Relaxed structures from a DFT study of a free-standing 1.4 nm thick (110) film of Ta (Im-3m); 6 atomic layers

They can include metastable forms, forms that only their symmetry keeps from distorting, and reference structures, such as a clean host or a free molecule. Many lattices were held, and may come from another functional.

A film (6 Ta atoms), relaxed in PBEsol:
6
Lattice="2.8655 0 0 -0.9551 2.7016 0 0 0 26.7" pbc="T T F"
Ta 0.955 1.351 7.696
Ta 0 0 9.894
Ta 0.955 1.351 12.199
Ta 0 0 14.501
Ta 0.955 1.351 16.806
Ta 0 0 19.004

A film (6 Ta atoms), relaxed in r2SCAN:
6
Lattice="2.8655 0 0 -0.9551 2.7016 0 0 0 26.7" pbc="T T F"
Ta 0.955 1.351 7.61
Ta 0 0 9.841
Ta 0.955 1.351 12.18
Ta 0 0 14.52
Ta 0.955 1.351 16.859
Ta 0 0 19.09
